Relaxed structures: P-3m1 La2O3(0001) on R-3m CuAlO2(01-12)

6 cells of La2O3(0001) on 5 of CuAlO2(01-12), with [11-20] along [4-3-11]; the film is strained by +4.8% and −0.6% in the plane and −2.7% along its normal. The learned potential PET-MAD placed the film on the substrate, for up to three pairs of terminations. DFT then relaxed up to 6 Å on each side of the interface, with the rest of the substrate held and the rest of the film rigid, and the same atoms of each slab alone.

The interface (40 Al, 40 Cu, 36 La and 134 O atoms), relaxed in r2SCAN+rVV10:
250
Lattice="-5.6686 5.8806 0 -8.5029 -5.8806 0 0 0 50.4" pbc="T T F"
O -9.921 -3.063 7.503
O -7.087 -3.063 7.503
O -9.921 2.818 7.503
O -7.087 2.818 7.503
O -4.253 2.818 7.503
Cu -7.086 -4.849 7.991
Cu -9.92 1.032 7.991
Cu -7.086 1.032 7.991
Cu -4.251 1.032 7.991
Cu -1.417 1.032 7.991
Al -11.338 -2.09 8.068
Al -8.504 -2.09 8.068
Al -5.669 -2.09 8.068
Al -8.504 3.791 8.068
Al -5.669 3.791 8.068
O -12.755 -0.794 8.412
O -9.921 -0.794 8.412
O -7.087 -0.794 8.412
O -4.252 -0.794 8.412
O -1.418 -0.794 8.412
O -11.338 -2.34 9.901
O -8.504 -2.34 9.901
O -5.67 -2.34 9.901
O -8.504 3.541 9.901
O -5.67 3.541 9.901
Al -12.756 -1.17 10.342
Al -9.921 -1.17 10.342
Al -7.087 -1.17 10.342
Al -4.253 -1.17 10.342
Al -7.087 4.711 10.342
Cu -8.502 -4.128 10.372
Cu -11.336 1.752 10.372
Cu -8.502 1.752 10.372
Cu -5.668 1.752 10.372
Cu -2.833 1.752 10.372
O -11.338 -0.027 10.85
O -8.503 -0.027 10.85
O -5.669 -0.027 10.85
O -2.835 -0.027 10.85
O -5.669 5.853 10.85
O -9.92 -1.626 12.198
O -7.086 -1.626 12.198
O -4.252 -1.626 12.198
O -7.086 4.255 12.198
O -4.252 4.255 12.198
Cu -9.92 -3.415 12.708
Cu -7.086 -3.415 12.708
Al -11.337 -0.475 12.708
Al -8.503 -0.475 12.708
Al -5.669 -0.475 12.708
Al -2.834 -0.475 12.708
Cu -9.92 2.466 12.708
Cu -7.086 2.465 12.708
Cu -4.252 2.466 12.708
Al -5.669 5.406 12.708
O -12.754 0.677 13.226
O -9.92 0.677 13.226
O -7.086 0.677 13.226
O -4.252 0.677 13.226
O -1.417 0.677 13.226
O -11.337 -0.944 14.547
O -8.503 -0.944 14.547
O -5.669 -0.944 14.547
O -2.834 -0.944 14.547
O -5.669 4.937 14.547
Cu -11.337 -2.732 15.066
Cu -8.503 -2.732 15.066
Cu -5.669 -2.732 15.066
Al -12.754 0.208 15.066
Al -9.92 0.208 15.066
Al -7.086 0.208 15.066
Al -4.252 0.208 15.066
Al -1.417 0.208 15.066
Cu -8.503 3.149 15.066
Cu -5.669 3.149 15.066
O -8.503 -4.521 15.584
O -11.337 1.36 15.584
O -8.503 1.36 15.584
O -5.669 1.36 15.584
O -2.834 1.36 15.584
O -12.754 -0.261 16.905
O -9.92 -0.261 16.905
O -7.086 -0.261 16.905
O -4.252 -0.261 16.905
O -1.417 -0.26 16.905
Al -8.503 -4.989 17.423
Cu -9.92 -2.049 17.423
Cu -7.086 -2.049 17.423
Cu -4.252 -2.049 17.423
Al -11.337 0.891 17.423
Al -8.503 0.891 17.423
Al -5.669 0.891 17.423
Al -2.834 0.891 17.423
Cu -7.086 3.832 17.423
Cu -4.252 3.832 17.423
O -9.92 -3.838 17.941
O -7.086 -3.838 17.941
O -9.92 2.043 17.941
O -7.086 2.043 17.941
O -4.252 2.043 17.941
O -8.503 -5.458 19.263
O -11.337 0.422 19.263
O -8.503 0.422 19.263
O -5.669 0.422 19.263
O -2.834 0.423 19.263
Al -9.92 -4.306 19.781
Al -7.086 -4.306 19.781
Cu -11.337 -1.366 19.781
Cu -8.503 -1.366 19.781
Cu -5.669 -1.366 19.781
Cu -2.834 -1.366 19.781
Al -9.92 1.574 19.781
Al -7.086 1.574 19.781
Al -4.252 1.574 19.781
Cu -5.669 4.515 19.781
O -5.669 -3.157 20.294
O -8.496 -3.148 20.307
O -8.504 2.721 20.277
O -5.673 2.729 20.291
O -2.838 2.739 20.307
O -7.082 -4.79 21.629
O -9.917 1.094 21.627
O -7.088 1.101 21.628
O -4.252 1.131 21.626
O -1.423 1.137 21.622
Al -5.682 -3.641 22.136
Cu -7.079 -0.697 22.142
Cu -4.254 -0.654 22.056
Cu -1.427 -0.643 22.057
Al -8.507 2.237 22.097
Al -5.654 2.272 22.137
Al -8.506 -3.603 22.178
Cu -12.759 -0.692 22.158
Cu -9.914 -0.69 22.16
Al -2.835 2.309 22.194
O -4.239 -2.441 22.531
O -7.114 3.453 22.534
O -9.911 -2.454 22.705
O -7.056 -2.484 22.673
O -4.283 3.418 22.698
O -8.482 -4.112 23.979
O -11.224 1.812 24.02
O -5.781 1.835 23.988
O -2.849 1.79 24.001
O -8.51 1.887 24.034
Al -4.255 -2.694 24.311
Al -7.112 3.168 24.309
Cu -11.314 -0.04 24.436
Cu -8.495 0.04 24.42
Cu -5.726 0.02 24.405
Cu -2.801 -0.008 24.377
Cu -5.688 5.826 24.393
Al -7.065 -2.948 24.585
Al -9.895 -2.917 24.662
Al -4.291 2.888 24.687
O -2.855 -1.763 25.024
O -8.444 -1.702 25.012
O -5.618 -1.726 24.989
O -11.38 -1.786 25.065
O -5.759 4.084 25.09
O -9.819 -3.595 26.341
O -7.013 -3.627 26.251
O -4.415 2.063 26.34
La -10.66 1.596 27.321
La -7.52 -1.619 27.428
La -3.845 -0.159 27.375
La -8.602 -5.136 27.468
La -6.487 2.643 27.518
La -11.385 -2.333 27.584
O -1.794 -1.081 27.946
O -12.059 -0.054 27.928
O -5.074 -2.078 28.017
O -8.445 1.51 28.01
O -9.457 -1.301 28.747
O -5.782 0.577 28.696
O -2.475 1.511 28.947
O -7.428 -3.477 28.954
O -5.027 3.681 29.037
La -8.263 0.7 30.307
La -9.262 -3.111 30.443
La -5.528 -2.177 30.411
La -12.124 -0.26 30.397
La -4.495 1.768 30.442
La -7.314 4.697 30.413
O -10.483 1.456 30.815
O -8.613 -5.444 30.997
O -3.862 -0.59 30.984
O -6.851 2.453 31.009
O -11.444 -2.357 31.125
O -7.603 -1.411 31.094
O -9.251 -3.17 32.861
O -5.472 -2.19 32.861
O -12.085 -0.23 32.861
O -8.306 0.75 32.861
O -4.527 1.73 32.861
O -7.361 4.67 32.861
La -8.618 -5.398 33.483
La -11.452 -2.458 33.483
La -7.673 -1.478 33.483
La -3.894 -0.498 33.483
La -10.508 1.462 33.483
La -6.729 2.443 33.483
O -7.045 -3.812 34.931
O -9.879 -0.872 34.931
O -6.1 0.108 34.931
O -2.321 1.089 34.931
O -8.934 3.049 34.931
O -5.155 4.029 34.931
La -9.25 -3.203 36.376
La -5.471 -2.223 36.376
La -12.084 -0.263 36.376
La -8.305 0.717 36.376
La -4.526 1.697 36.376
La -7.36 4.637 36.376
O -8.618 -5.433 37
O -11.452 -2.492 37
O -7.673 -1.512 37
O -3.894 -0.532 37
O -10.508 1.428 37
O -6.729 2.408 37
O -9.251 -3.215 38.762
O -5.472 -2.235 38.762
O -12.085 -0.274 38.762
O -8.306 0.706 38.762
O -4.527 1.686 38.762
O -7.361 4.626 38.762
La -8.618 -5.45 39.405
La -11.452 -2.51 39.405
La -7.673 -1.53 39.405
La -3.894 -0.55 39.405
La -10.508 1.41 39.405
La -6.729 2.391 39.405
O -7.05 -3.868 40.842
O -9.885 -0.927 40.842
O -6.106 0.053 40.842
O -2.326 1.033 40.842
O -8.94 2.993 40.842
O -5.161 3.973 40.842
La -9.255 -3.449 42.361
La -5.476 -2.469 42.361
La -12.089 -0.509 42.361
La -8.31 0.471 42.361
La -4.531 1.451 42.361
La -7.365 4.392 42.361
O -8.626 -5.647 42.927
O -11.46 -2.706 42.927
O -7.681 -1.726 42.927
O -3.902 -0.746 42.927
O -10.515 1.214 42.927
O -6.736 2.194 42.927

The strained slab of P-3m1 La2O3(0001) alone (36 La and 54 O atoms), relaxed in r2SCAN+rVV10:
90
Lattice="-5.6686 5.8806 0 -8.5029 -5.8806 0 0 0 30.24" pbc="T T F"
O -12.111 -0.031 7.093
O -8.304 0.961 7.111
O -1.74 -1.007 7.241
O -4.478 1.975 7.322
O -9.264 -2.927 7.636
O -5.507 -1.936 7.595
La -10.515 1.58 7.825
La -6.764 2.6 7.823
La -8.591 -5.294 7.856
La -11.512 -2.16 7.863
La -7.711 -1.147 7.92
La -3.854 -0.248 7.863
O -9.977 -0.433 9.206
O -5.155 4.307 9.228
O -6.246 0.475 9.273
O -6.973 -3.99 9.419
O -2.349 0.991 9.422
O -8.825 3.011 9.373
La -9.254 -3.23 10.741
La -5.488 -2.233 10.747
La -1.723 -1.173 10.777
La -12.094 -0.149 10.789
La -8.311 0.862 10.787
La -4.54 1.738 10.781
O -11.435 -2.458 11.317
O -7.697 -1.49 11.266
O -8.652 -5.382 11.45
O -3.971 -0.512 11.376
O -6.691 2.501 11.448
O -10.51 1.522 11.473
O -9.267 -3.167 13.191
O -5.488 -2.187 13.191
O -12.101 -0.227 13.191
O -8.322 0.753 13.191
O -4.543 1.733 13.191
O -7.377 4.674 13.191
La -8.634 -5.395 13.813
La -11.469 -2.455 13.813
La -7.69 -1.475 13.813
La -3.911 -0.494 13.813
La -10.524 1.466 13.813
La -6.745 2.446 13.813
O -7.061 -3.809 15.26
O -9.895 -0.868 15.26
O -6.116 0.112 15.26
O -2.337 1.092 15.26
O -8.951 3.052 15.26
O -5.172 4.032 15.26
La -9.266 -3.2 16.705
La -5.487 -2.22 16.705
La -12.1 -0.26 16.705
La -8.321 0.72 16.705
La -4.542 1.7 16.705
La -7.377 4.641 16.705
O -8.634 -5.429 17.329
O -11.469 -2.489 17.329
O -7.69 -1.509 17.329
O -3.911 -0.529 17.329
O -10.524 1.431 17.329
O -6.745 2.412 17.329
O -9.267 -3.212 19.092
O -5.488 -2.231 19.092
O -12.101 -0.271 19.092
O -8.322 0.709 19.092
O -4.543 1.689 19.092
O -7.378 4.629 19.092
La -8.634 -5.447 19.734
La -11.469 -2.507 19.734
La -7.69 -1.527 19.734
La -3.91 -0.547 19.734
La -10.524 1.414 19.734
La -6.745 2.394 19.734
O -7.067 -3.865 21.171
O -9.901 -0.924 21.171
O -6.122 0.056 21.171
O -2.343 1.036 21.171
O -8.956 2.996 21.171
O -5.177 3.976 21.171
La -9.271 -3.446 22.69
La -5.492 -2.466 22.69
La -12.105 -0.506 22.69
La -8.326 0.474 22.69
La -4.547 1.455 22.69
La -7.381 4.395 22.69
O -8.642 -5.644 23.257
O -11.476 -2.703 23.257
O -7.697 -1.723 23.257
O -3.918 -0.743 23.257
O -10.532 1.217 23.257
O -6.752 2.197 23.257
